Relaxed structures from a DFT study of an adlayer of CH3CH(CH2)CH3 on Al/Ni-terminated NiAl(110)

They can include metastable forms and reference structures, such as a clean host or a free molecule. Learned potentials proposed many of the starting structures, and made any amorphous part.

A slab (Al32C4H9Ni32), relaxed in rev-vdW-DF2 with the first 32 atoms held:
77
Lattice="9.9787 0 0 -3.3262 9.408 0 0 0 25" pbc="T T F"
Ni 0 0 6
Al 2.495 0 6
Ni 4.989 0 6
Al 7.484 0 6
Al -0.832 2.352 6
Ni 1.663 2.352 6
Al 4.158 2.352 6
Ni 6.652 2.352 6
Ni -1.663 4.704 6
Al 0.832 4.704 6
Ni 3.326 4.704 6
Al 5.821 4.704 6
Al -2.495 7.056 6
Ni 0 7.056 6
Al 2.495 7.056 6
Ni 4.989 7.056 6
Al 0.832 1.176 8.037
Ni 3.326 1.176 8.037
Al 5.821 1.176 8.037
Ni 8.316 1.176 8.037
Ni 0 3.528 8.037
Al 2.495 3.528 8.037
Ni 4.989 3.528 8.037
Al 7.484 3.528 8.037
Al -0.832 5.88 8.037
Ni 1.663 5.88 8.037
Al 4.158 5.88 8.037
Ni 6.653 5.88 8.037
Ni -1.663 8.232 8.037
Al 0.832 8.232 8.037
Ni 3.326 8.232 8.037
Al 5.821 8.232 8.037
Ni 0.022 0.018 10.007
Al -0.827 2.349 10.05
Ni 1.674 2.341 10.018
Al 4.166 2.345 10.049
Ni 6.661 2.342 10.023
Ni -1.658 4.696 10.021
Al 0.827 4.682 10.031
Ni 0.008 7.045 10.018
Al -2.484 7.059 10.037
Al -0.813 9.405 10.047
Ni 3.334 4.721 10.083
Al 5.826 4.693 10.058
Ni 4.984 7.026 10.084
Al 2.512 7.053 10.094
Ni 1.69 9.395 10.052
Al 4.166 9.388 10.087
Ni 1.573 5.803 11.943
Ni 6.682 5.88 11.945
Ni 3.346 1.169 11.978
Ni 8.352 1.199 11.982
Ni -0.003 3.513 11.978
Ni 4.993 3.514 11.979
Ni -1.642 8.233 11.97
Al 2.496 3.495 12.137
Al 0.813 8.226 12.106
Ni 3.343 8.233 12.084
Al 5.889 8.262 12.075
Al 0.855 1.178 12.171
Al 5.843 1.183 12.154
Al 7.485 3.528 12.167
Al -0.852 5.871 12.157
Al 4.2 5.857 12.287
H 3.44 8.008 13.937
C 3.725 6.91 14.021
H 1.817 5.901 14.227
H 4.686 6.97 14.568
H 3.626 4.281 14.881
C 2.644 6.24 14.896
H 1.583 8.087 15.382
C 3.202 5.004 15.598
C 2.039 7.225 15.897
H 2.42 4.489 16.177
H 4.011 5.288 16.292
H 1.259 6.745 16.508
H 2.816 7.613 16.577

A slab (Al32C4H9Ni32), relaxed in rev-vdW-DF2 with the first 32 atoms held:
77
Lattice="9.9787 0 0 -3.3262 9.408 0 0 0 25" pbc="T T F"
Ni 0 0 6
Al 2.495 0 6
Ni 4.989 0 6
Al 7.484 0 6
Al -0.832 2.352 6
Ni 1.663 2.352 6
Al 4.158 2.352 6
Ni 6.652 2.352 6
Ni -1.663 4.704 6
Al 0.832 4.704 6
Ni 3.326 4.704 6
Al 5.821 4.704 6
Al -2.495 7.056 6
Ni 0 7.056 6
Al 2.495 7.056 6
Ni 4.989 7.056 6
Al 0.832 1.176 8.037
Ni 3.326 1.176 8.037
Al 5.821 1.176 8.037
Ni 8.316 1.176 8.037
Ni 0 3.528 8.037
Al 2.495 3.528 8.037
Ni 4.989 3.528 8.037
Al 7.484 3.528 8.037
Al -0.832 5.88 8.037
Ni 1.663 5.88 8.037
Al 4.158 5.88 8.037
Ni 6.653 5.88 8.037
Ni -1.663 8.232 8.037
Al 0.832 8.232 8.037
Ni 3.326 8.232 8.037
Al 5.821 8.232 8.037
Ni 1.675 2.346 10.024
Ni 0.015 7.048 10.022
Al 2.503 7.04 10.047
Al -2.474 7.07 10.029
Ni 5.002 7.052 10.013
Ni -3.318 9.404 10.024
Ni 1.655 9.382 10.008
Al 4.159 9.396 10.037
Al -0.818 2.352 10.055
Al 4.179 2.351 10.087
Ni 6.679 2.362 10.08
Al 0.843 4.699 10.05
Ni 3.349 4.684 10.054
Al 5.83 4.686 10.092
Ni 8.306 4.694 10.078
Al -0.827 9.404 10.054
Ni 8.328 1.15 11.94
Ni 6.702 5.985 11.931
Ni 3.321 1.137 11.987
Ni 0.017 3.524 11.977
Ni 1.679 5.862 11.979
Ni -1.649 8.234 11.982
Ni 3.332 8.214 11.968
Al 5.817 1.107 12.083
Ni 4.986 3.505 12.084
Al 4.164 5.905 12.104
Al 0.835 1.17 12.165
Al 2.495 3.503 12.157
Al -0.798 5.885 12.15
Al 0.84 8.21 12.17
Al 5.824 8.245 12.166
Al 7.519 3.51 12.27
H 5.239 3.739 13.921
C 6.374 3.7 14.002
H 6.601 4.706 14.402
H 6.72 1.627 14.56
H 8.874 2.848 14.871
C 6.705 2.622 15.057
H 4.641 2.355 15.722
C 8.094 2.856 15.651
C 5.632 2.577 16.149
H 8.135 3.833 16.159
H 8.344 2.078 16.388
H 5.57 3.546 16.67
H 5.861 1.802 16.898

A slab (Al32C4H9Ni32), relaxed in rev-vdW-DF2 with the first 32 atoms held:
77
Lattice="9.9787 0 0 -3.3262 9.408 0 0 0 25" pbc="T T F"
Ni 0 0 6
Al 2.495 0 6
Ni 4.989 0 6
Al 7.484 0 6
Al -0.832 2.352 6
Ni 1.663 2.352 6
Al 4.158 2.352 6
Ni 6.652 2.352 6
Ni -1.663 4.704 6
Al 0.832 4.704 6
Ni 3.326 4.704 6
Al 5.821 4.704 6
Al -2.495 7.056 6
Ni 0 7.056 6
Al 2.495 7.056 6
Ni 4.989 7.056 6
Al 0.832 1.176 8.037
Ni 3.326 1.176 8.037
Al 5.821 1.176 8.037
Ni 8.316 1.176 8.037
Ni 0 3.528 8.037
Al 2.495 3.528 8.037
Ni 4.989 3.528 8.037
Al 7.484 3.528 8.037
Al -0.832 5.88 8.037
Ni 1.663 5.88 8.037
Al 4.158 5.88 8.037
Ni 6.653 5.88 8.037
Ni -1.663 8.232 8.037
Al 0.832 8.232 8.037
Ni 3.326 8.232 8.037
Al 5.821 8.232 8.037
Ni 0.005 0 10.02
Ni 1.653 2.355 10.014
Ni -1.658 4.711 10.016
Ni 3.32 4.713 10.014
Al 5.827 4.706 10.039
Ni -0.005 7.049 10.016
Ni 4.991 7.051 10.02
Al -0.832 9.402 10.039
Ni 5.007 0.028 10.094
Al 7.484 0 10.074
Ni 6.632 2.326 10.094
Al 4.156 2.353 10.076
Al 9.141 2.354 10.05
Al 0.833 4.703 10.05
Al -2.496 7.057 10.053
Al 2.491 7.061 10.05
Ni 3.286 1.145 11.952
Ni 8.334 1.186 11.979
Ni 0.008 3.53 11.971
Ni 5.005 3.576 11.952
Ni 1.664 5.872 11.971
Ni 6.651 5.882 11.974
Ni -1.665 8.233 11.974
Ni 3.323 8.212 11.978
Al 2.502 3.523 12.142
Al 7.505 3.553 12.123
Al 0.815 8.204 12.123
Al 5.827 8.228 12.131
Al 0.834 1.179 12.151
Al -0.832 5.88 12.163
Al 4.156 5.877 12.151
Al 5.826 1.173 12.467
H 8.299 1.029 14.45
H 3.458 8.297 14.45
C 5.494 1.407 14.491
H 4.453 1.063 14.639
H 5.473 2.504 14.639
C 7.851 1.283 15.432
C 3.069 8.634 15.432
C 6.423 0.75 15.517
H 7.884 2.38 15.53
H 2.046 8.239 15.53
H 8.496 0.847 16.211
H 3.695 8.171 16.211
H 6.031 1.028 16.518

A slab (Al32C4H9Ni32), relaxed in rev-vdW-DF2 with the first 32 atoms held:
77
Lattice="9.9787 0 0 -3.3262 9.408 0 0 0 25" pbc="T T F"
Ni 0 0 6
Al 2.495 0 6
Ni 4.989 0 6
Al 7.484 0 6
Al -0.832 2.352 6
Ni 1.663 2.352 6
Al 4.158 2.352 6
Ni 6.652 2.352 6
Ni -1.663 4.704 6
Al 0.832 4.704 6
Ni 3.326 4.704 6
Al 5.821 4.704 6
Al -2.495 7.056 6
Ni 0 7.056 6
Al 2.495 7.056 6
Ni 4.989 7.056 6
Al 0.832 1.176 8.037
Ni 3.326 1.176 8.037
Al 5.821 1.176 8.037
Ni 8.316 1.176 8.037
Ni 0 3.528 8.037
Al 2.495 3.528 8.037
Ni 4.989 3.528 8.037
Al 7.484 3.528 8.037
Al -0.832 5.88 8.037
Ni 1.663 5.88 8.037
Al 4.158 5.88 8.037
Ni 6.653 5.88 8.037
Ni -1.663 8.232 8.037
Al 0.832 8.232 8.037
Ni 3.326 8.232 8.037
Al 5.821 8.232 8.037
Ni 1.675 2.346 10.024
Ni 0.014 7.048 10.022
Al 2.503 7.039 10.047
Al -2.474 7.07 10.029
Ni 5.002 7.052 10.013
Ni -3.318 9.404 10.024
Ni 1.655 9.382 10.008
Al 4.159 9.396 10.037
Al -0.818 2.352 10.054
Al 4.178 2.351 10.087
Ni 6.679 2.362 10.08
Al 0.842 4.698 10.051
Ni 3.349 4.684 10.056
Al 5.83 4.686 10.092
Ni 8.305 4.694 10.078
Al -0.827 9.404 10.054
Ni 8.329 1.151 11.939
Ni 6.701 5.985 11.93
Ni 3.32 1.137 11.986
Ni 0.015 3.523 11.977
Ni 1.678 5.862 11.979
Ni -1.65 8.233 11.982
Ni 3.331 8.215 11.967
Al 5.816 1.107 12.081
Ni 4.985 3.508 12.085
Al 4.163 5.906 12.104
Al 0.835 1.17 12.165
Al 2.493 3.503 12.156
Al -0.8 5.884 12.152
Al 0.839 8.21 12.17
Al 5.823 8.246 12.166
Al 7.516 3.509 12.274
H 5.224 3.75 13.915
C 6.357 3.679 14.001
H 6.606 4.674 14.415
H 6.661 1.592 14.53
H 8.827 2.772 14.895
C 6.653 2.579 15.043
H 4.574 2.333 15.665
C 8.036 2.778 15.663
C 5.561 2.531 16.115
H 8.085 3.745 16.19
H 8.261 1.982 16.389
H 5.504 3.492 16.652
H 5.764 1.739 16.853

A slab (Al32C4H9Ni32), relaxed in rev-vdW-DF2 with the first 32 atoms held:
77
Lattice="9.9787 0 0 -3.3262 9.408 0 0 0 25" pbc="T T F"
Ni 0 0 6
Al 2.495 0 6
Ni 4.989 0 6
Al 7.484 0 6
Al -0.832 2.352 6
Ni 1.663 2.352 6
Al 4.158 2.352 6
Ni 6.652 2.352 6
Ni -1.663 4.704 6
Al 0.832 4.704 6
Ni 3.326 4.704 6
Al 5.821 4.704 6
Al -2.495 7.056 6
Ni 0 7.056 6
Al 2.495 7.056 6
Ni 4.989 7.056 6
Al 0.832 1.176 8.037
Ni 3.326 1.176 8.037
Al 5.821 1.176 8.037
Ni 8.316 1.176 8.037
Ni 0 3.528 8.037
Al 2.495 3.528 8.037
Ni 4.989 3.528 8.037
Al 7.484 3.528 8.037
Al -0.832 5.88 8.037
Ni 1.663 5.88 8.037
Al 4.158 5.88 8.037
Ni 6.653 5.88 8.037
Ni -1.663 8.232 8.037
Al 0.832 8.232 8.037
Ni 3.326 8.232 8.037
Al 5.821 8.232 8.037
Al 2.494 0.011 10.037
Ni 4.999 0.028 10.007
Ni 9.969 0.003 10.021
Al 9.128 2.341 10.031
Ni 1.651 2.356 10.018
Al 4.149 2.369 10.048
Ni 6.639 2.359 10.019
Al 5.811 4.71 10.05
Ni 4.977 7.061 10.023
Al 7.48 0.004 10.05
Ni -1.65 4.718 10.082
Al 0.823 4.72 10.094
Ni 3.304 4.725 10.052
Ni -0.027 7.042 10.084
Al 2.473 7.057 10.087
Al 7.471 7.058 10.058
Ni -0.043 3.421 11.943
Ni -1.673 8.262 11.944
Ni 3.32 1.196 11.97
Ni 8.303 1.17 11.978
Ni 4.976 3.545 11.978
Ni 6.637 5.88 11.978
Ni 3.336 8.274 11.981
Al 2.494 3.509 12.109
Al 7.453 3.519 12.139
Ni 1.659 5.895 12.084
Al 0.837 8.307 12.073
Al 0.829 1.157 12.158
Al 5.815 1.199 12.171
Al 4.157 5.904 12.153
Al 5.82 8.234 12.167
Al -0.867 5.913 12.288
H 1.415 5.915 13.938
C 0.283 5.837 14.024
H -0.033 3.708 14.281
H 0.032 6.777 14.554
C -0.005 4.618 14.925
H 7.799 4.884 14.862
H 2.08 4.252 15.467
C -1.37 4.751 15.599
C 1.105 4.41 15.957
H 8.376 3.862 16.204
H -1.386 5.631 16.263
H 0.9 3.535 16.593
H 1.196 5.293 16.611

A slab (Al32C8H18Ni32), relaxed in rev-vdW-DF2 with the first 32 atoms held:
90
Lattice="9.9787 0 0 -3.3262 9.408 0 0 0 25" pbc="T T F"
Ni 0 0 6
Al 2.495 0 6
Ni 4.989 0 6
Al 7.484 0 6
Al -0.832 2.352 6
Ni 1.663 2.352 6
Al 4.158 2.352 6
Ni 6.652 2.352 6
Ni -1.663 4.704 6
Al 0.832 4.704 6
Ni 3.326 4.704 6
Al 5.821 4.704 6
Al -2.495 7.056 6
Ni 0 7.056 6
Al 2.495 7.056 6
Ni 4.989 7.056 6
Al 0.832 1.176 8.037
Ni 3.326 1.176 8.037
Al 5.821 1.176 8.037
Ni 8.316 1.176 8.037
Ni 0 3.528 8.037
Al 2.495 3.528 8.037
Ni 4.989 3.528 8.037
Al 7.484 3.528 8.037
Al -0.832 5.88 8.037
Ni 1.663 5.88 8.037
Al 4.158 5.88 8.037
Ni 6.653 5.88 8.037
Ni -1.663 8.232 8.037
Al 0.832 8.232 8.037
Ni 3.326 8.232 8.037
Al 5.821 8.232 8.037
Al 9.146 2.347 10.031
Ni -1.663 4.714 10.002
Al 5.83 4.711 10.027
Al -2.49 7.053 10.046
Ni -0.006 7.051 10.006
Al 2.499 7.061 10.029
Ni 4.999 7.056 10.007
Al -0.837 9.396 10.025
Ni 6.653 9.394 10.005
Ni 5.011 0.021 10.087
Al 7.486 -0.001 10.065
Ni 6.641 2.326 10.089
Ni 1.678 2.379 10.086
Al 4.161 2.35 10.096
Al 0.835 4.701 10.067
Ni 3.309 4.684 10.077
Ni 3.28 1.096 11.932
Ni -0.021 3.495 11.943
Ni 5.043 3.598 11.938
Ni 1.687 5.914 11.943
Ni 8.338 1.183 11.964
Ni 6.669 5.883 11.966
Ni -1.66 8.214 11.969
Ni 3.329 8.211 11.963
Al 0.822 1.135 12.112
Al 7.517 3.554 12.12
Al 4.184 5.901 12.115
Al 0.819 8.195 12.122
Al 5.83 8.223 12.141
Al -0.816 5.868 12.154
Al 5.836 1.163 12.424
Al 2.525 3.519 12.413
C 5.446 1.427 14.432
C 2.19 3.45 14.436
H 8.277 1.109 14.478
H 1.118 3.175 14.494
H 3.488 8.343 14.523
H 4.418 1.043 14.574
H 5.378 2.523 14.563
H 2.168 5.612 14.583
H 4.574 4.854 14.745
H 2.749 2.606 14.88
C 2.435 4.745 15.226
C 7.79 1.4 15.43
C 6.374 0.832 15.5
H 7.79 2.501 15.475
C 3.062 8.713 15.476
C 3.904 4.89 15.623
H 2.045 8.296 15.566
H 4.089 5.84 16.146
H 0.47 4.771 16.178
H 8.419 1.022 16.252
H 4.203 4.065 16.292
H 3.675 8.306 16.296
H 5.95 1.138 16.48
C 1.532 4.81 16.464
H 1.7 5.739 17.032
H 1.733 3.959 17.134

A slab (Al32C8H18Ni32), relaxed in rev-vdW-DF2 with the first 32 atoms held:
90
Lattice="9.9787 0 0 -3.3262 9.408 0 0 0 25" pbc="T T F"
Ni 0 0 6
Al 2.495 0 6
Ni 4.989 0 6
Al 7.484 0 6
Al -0.832 2.352 6
Ni 1.663 2.352 6
Al 4.158 2.352 6
Ni 6.652 2.352 6
Ni -1.663 4.704 6
Al 0.832 4.704 6
Ni 3.326 4.704 6
Al 5.821 4.704 6
Al -2.495 7.056 6
Ni 0 7.056 6
Al 2.495 7.056 6
Ni 4.989 7.056 6
Al 0.832 1.176 8.037
Ni 3.326 1.176 8.037
Al 5.821 1.176 8.037
Ni 8.316 1.176 8.037
Ni 0 3.528 8.037
Al 2.495 3.528 8.037
Ni 4.989 3.528 8.037
Al 7.484 3.528 8.037
Al -0.832 5.88 8.037
Ni 1.663 5.88 8.037
Al 4.158 5.88 8.037
Ni 6.653 5.88 8.037
Ni -1.663 8.232 8.037
Al 0.832 8.232 8.037
Ni 3.326 8.232 8.037
Al 5.821 8.232 8.037
Al 7.499 0.002 10.047
Al -0.818 2.34 10.034
Al 5.837 4.718 10.021
Ni 8.317 4.695 10.011
Al -2.487 7.049 10.043
Ni -0.013 7.035 9.99
Al 2.505 7.05 10.01
Ni 5.006 7.058 10.006
Ni -3.32 9.394 10.013
Al 2.507 0.002 10.069
Ni 5.018 0.013 10.076
Al 4.167 2.336 10.101
Ni 6.647 2.34 10.073
Ni 1.71 2.371 10.146
Al 0.835 4.684 10.069
Ni 3.316 4.671 10.082
Ni 5.053 3.631 11.924
Ni 1.695 5.917 11.921
Ni 3.347 8.208 11.922
Ni 3.337 1.115 12.047
Ni 8.334 1.169 11.97
Ni -0.033 3.472 11.957
Ni 6.678 5.881 11.969
Ni -1.665 8.18 11.973
Al 0.831 1.116 12.128
Al -0.813 5.853 12.144
Al 4.192 5.912 12.111
Al 0.824 8.161 12.063
Al 7.509 3.531 12.158
Al 5.829 8.223 12.165
Al 5.863 1.153 12.276
Al 2.508 3.556 12.411
H 3.566 1.299 13.875
C 4.695 1.225 13.993
H 0.955 3.549 14.423
C 2.058 3.667 14.416
H 4.926 2.2 14.46
H 2.285 5.819 14.492
H 1.6 8.518 14.452
H 4.58 4.772 14.737
H 7.127 0.191 14.875
H 2.457 2.782 14.943
C 4.946 0.081 14.998
C 2.436 4.951 15.171
C 6.33 0.205 15.636
C 3.905 4.937 15.596
H -0.473 9.291 15.592
C 3.842 0.028 16.058
H 0.471 5.259 16.073
H 4.198 5.885 16.075
H 6.412 1.153 16.194
H 4.087 4.121 16.316
H 3.188 8.787 16.34
C 1.524 5.172 16.383
H 3.813 0.966 16.635
H 0.683 8.607 16.764
H 1.798 6.09 16.928
H 1.6 4.325 17.085

A slab (Al32C8H18Ni32), relaxed in rev-vdW-DF2 with the first 32 atoms held:
90
Lattice="9.9787 0 0 -3.3262 9.408 0 0 0 25" pbc="T T F"
Ni 0 0 6
Al 2.495 0 6
Ni 4.989 0 6
Al 7.484 0 6
Al -0.832 2.352 6
Ni 1.663 2.352 6
Al 4.158 2.352 6
Ni 6.652 2.352 6
Ni -1.663 4.704 6
Al 0.832 4.704 6
Ni 3.326 4.704 6
Al 5.821 4.704 6
Al -2.495 7.056 6
Ni 0 7.056 6
Al 2.495 7.056 6
Ni 4.989 7.056 6
Al 0.832 1.176 8.037
Ni 3.326 1.176 8.037
Al 5.821 1.176 8.037
Ni 8.316 1.176 8.037
Ni 0 3.528 8.037
Al 2.495 3.528 8.037
Ni 4.989 3.528 8.037
Al 7.484 3.528 8.037
Al -0.832 5.88 8.037
Ni 1.663 5.88 8.037
Al 4.158 5.88 8.037
Ni 6.653 5.88 8.037
Ni -1.663 8.232 8.037
Al 0.832 8.232 8.037
Ni 3.326 8.232 8.037
Al 5.821 8.232 8.037
Al -0.818 2.347 10.014
Ni -1.653 4.724 9.986
Al 2.51 7.048 10.031
Al -2.487 7.052 10.045
Ni 0.01 7.054 10.013
Ni 5.003 7.051 10.012
Al -0.841 9.388 10.02
Al 4.164 9.396 10.048
Ni 6.655 9.39 10.007
Ni 4.999 0.011 10.066
Ni 6.655 2.324 10.075
Ni 1.692 2.373 10.088
Al 4.178 2.351 10.104
Al 0.851 4.706 10.07
Ni 3.324 4.656 10.139
Al 5.823 4.691 10.072
Ni 3.252 1.074 11.919
Ni 8.35 1.172 11.927
Ni -0.017 3.488 11.926
Ni 1.697 5.938 11.96
Ni 6.697 5.9 11.976
Ni -1.657 8.206 11.974
Ni 3.34 8.217 11.963
Al 0.816 1.127 12.119
Ni 5.06 3.54 12.06
Al 7.555 3.562 12.067
Al -0.807 5.869 12.139
Al 4.211 5.897 12.125
Al 0.833 8.213 12.144
Al 5.849 1.139 12.248
Al 5.828 8.227 12.167
Al 2.49 3.513 12.396
H 5.019 3.218 13.942
C 5.379 2.145 14.002
H 1.69 5.688 14.178
H 4.502 1.625 14.427
H 7.509 2.285 14.446
C 2.082 3.56 14.408
H 1.112 3.037 14.501
H 4.107 5.406 14.844
H 3.473 9.337 14.861
C 6.561 2.101 14.999
H 2.808 2.952 14.975
C 1.964 4.976 15.001
C 6.674 0.711 15.629
H 6.405 4.192 15.611
H -0.13 4.788 15.581
C 3.286 5.468 15.581
H 3.216 6.517 15.912
C 0.836 5.067 16.032
C 6.438 3.19 16.068
H 5.764 0.476 16.206
H 7.536 0.656 16.311
H 3.583 4.851 16.445
H 0.743 6.088 16.437
H 5.516 3.054 16.656
H 7.293 3.159 16.762
H 1.026 4.38 16.873

A slab (Al32C8H18Ni32), relaxed in rev-vdW-DF2 with the first 32 atoms held:
90
Lattice="9.9787 0 0 -3.3262 9.408 0 0 0 25" pbc="T T F"
Ni 0 0 6
Al 2.495 0 6
Ni 4.989 0 6
Al 7.484 0 6
Al -0.832 2.352 6
Ni 1.663 2.352 6
Al 4.158 2.352 6
Ni 6.652 2.352 6
Ni -1.663 4.704 6
Al 0.832 4.704 6
Ni 3.326 4.704 6
Al 5.821 4.704 6
Al -2.495 7.056 6
Ni 0 7.056 6
Al 2.495 7.056 6
Ni 4.989 7.056 6
Al 0.832 1.176 8.037
Ni 3.326 1.176 8.037
Al 5.821 1.176 8.037
Ni 8.316 1.176 8.037
Ni 0 3.528 8.037
Al 2.495 3.528 8.037
Ni 4.989 3.528 8.037
Al 7.484 3.528 8.037
Al -0.832 5.88 8.037
Ni 1.663 5.88 8.037
Al 4.158 5.88 8.037
Ni 6.653 5.88 8.037
Ni -1.663 8.232 8.037
Al 0.832 8.232 8.037
Ni 3.326 8.232 8.037
Al 5.821 8.232 8.037
Ni 6.677 2.34 10.014
Al 4.19 2.363 10.028
Al 5.833 4.696 10.044
Ni 8.32 4.657 10.026
Ni 5.014 7.044 10.014
Al 2.527 7.067 10.028
Al 4.17 9.4 10.044
Ni 6.657 9.361 10.026
Al -0.804 2.338 10.078
Ni 1.701 2.366 10.069
Al 0.839 4.678 10.069
Ni 3.325 4.688 10.072
Al -2.467 7.042 10.078
Ni 0.038 7.07 10.069
Al -0.824 9.382 10.069
Ni 1.661 9.392 10.072
Ni 3.38 1.245 11.902
Ni 1.717 5.949 11.902
Al 0.824 1.125 12.028
Ni 8.321 1.123 11.979
Ni 5.01 3.53 11.977
Al -0.839 5.829 12.028
Ni 6.658 5.827 11.979
Ni 3.347 8.234 11.977
Al 5.853 1.184 12.147
Ni 0.012 3.502 12.077
Al 4.19 5.888 12.148
Ni -1.651 8.206 12.077
Al 7.488 3.486 12.166
Al 5.825 8.19 12.166
Al 2.529 3.522 12.295
Al 0.866 8.226 12.295
H 0.249 3.503 13.943
H -1.413 8.209 13.944
C 1.379 3.57 14.038
C -0.283 8.274 14.038
H 3.337 0.99 14.348
H 1.672 5.693 14.348
H 1.621 2.623 14.557
H -0.042 7.328 14.558
H 3.847 4.534 14.858
H 2.185 9.239 14.857
C 3.334 0.065 14.967
C 1.669 4.768 14.967
H 1.252 0.355 15.575
C 3.048 4.635 15.613
H -0.413 5.058 15.574
C 1.387 9.34 15.612
C 2.245 0.211 16.033
C 0.579 4.914 16.033
H 4.946 0.808 16.238
H 3.28 5.511 16.238
H 3.087 3.738 16.253
H 1.426 8.443 16.253
H 2.443 1.069 16.696
H 0.529 4.007 16.658
H 0.777 5.772 16.695
H -1.131 8.712 16.659

A slab (Al32C12H27Ni32), relaxed in rev-vdW-DF2 with the first 32 atoms held:
103
Lattice="9.9787 0 0 -3.3262 9.408 0 0 0 25" pbc="T T F"
Ni 0 0 6
Al 2.495 0 6
Ni 4.989 0 6
Al 7.484 0 6
Al -0.832 2.352 6
Ni 1.663 2.352 6
Al 4.158 2.352 6
Ni 6.652 2.352 6
Ni -1.663 4.704 6
Al 0.832 4.704 6
Ni 3.326 4.704 6
Al 5.821 4.704 6
Al -2.495 7.056 6
Ni 0 7.056 6
Al 2.495 7.056 6
Ni 4.989 7.056 6
Al 0.832 1.176 8.037
Ni 3.326 1.176 8.037
Al 5.821 1.176 8.037
Ni 8.316 1.176 8.037
Ni 0 3.528 8.037
Al 2.495 3.528 8.037
Ni 4.989 3.528 8.037
Al 7.484 3.528 8.037
Al -0.832 5.88 8.037
Ni 1.663 5.88 8.037
Al 4.158 5.88 8.037
Ni 6.653 5.88 8.037
Ni -1.663 8.232 8.037
Al 0.832 8.232 8.037
Ni 3.326 8.232 8.037
Al 5.821 8.232 8.037
Al 2.476 0.02 10.001
Ni 1.65 2.386 9.986
Al 4.141 2.387 10.034
Al 9.134 2.363 9.992
Ni 3.293 4.736 10.024
Al 5.787 4.709 10.017
Al 7.455 0 10.089
Ni 4.997 0.062 10.052
Ni 6.627 2.346 10.054
Al 0.814 4.737 10.077
Ni 8.305 4.718 10.059
Ni -0.05 7.028 10.057
Al 2.464 7.079 10.102
Ni 4.963 7.094 10.134
Al 7.445 7.063 10.089
Ni 6.616 9.393 10.075
Ni 3.284 1.223 11.911
Ni 8.361 1.256 11.909
Ni -0.054 3.466 11.916
Ni 6.562 5.792 11.942
Ni -1.643 8.336 11.928
Ni 4.948 3.556 11.965
Al 0.769 8.295 12
Al 0.843 1.232 12.087
Al 2.475 3.535 12.108
Al 7.433 3.529 12.13
Ni 1.592 5.911 12.084
Al 4.081 5.879 12.143
Ni 3.286 8.273 12.084
Al -0.918 5.901 12.238
Al 5.762 1.231 12.28
Al 5.822 8.265 12.331
H 1.274 5.98 13.943
H 3.402 8.554 13.925
C 6.192 0.147 14.016
C 0.151 5.817 14.027
H -0.03 3.666 14.225
C 6.599 7.901 14.217
H -2.276 8.067 14.177
H 6.492 6.804 14.34
H 6.972 0.771 14.488
H 0.85 8.872 14.457
H 9.205 1.202 14.606
H -0.165 6.723 14.581
H 4.148 1.923 14.748
C -0.048 4.556 14.896
H 7.744 4.676 14.874
C 1.698 9.344 15.002
H 0.785 0.887 15.403
H 2.066 4.311 15.394
C 9.676 0.698 15.468
H 4.97 8.462 15.517
C 6.064 8.606 15.476
C 4.513 1.267 15.554
C -1.405 4.578 15.596
H 2.458 7.432 15.749
C 1.091 4.385 15.905
H 5.322 1.8 16.084
C 2.096 8.397 16.139
H 8.413 3.657 16.177
H 3.687 1.108 16.267
H -1.468 5.435 16.287
H 9.306 1.181 16.387
H 0.956 3.473 16.508
H 1.134 5.247 16.591
C 6.659 7.963 16.736
H -2.221 8.071 16.741
H 2.902 8.841 16.747
H 6.425 6.889 16.783
H 1.242 8.197 16.806
H 6.269 8.44 17.65
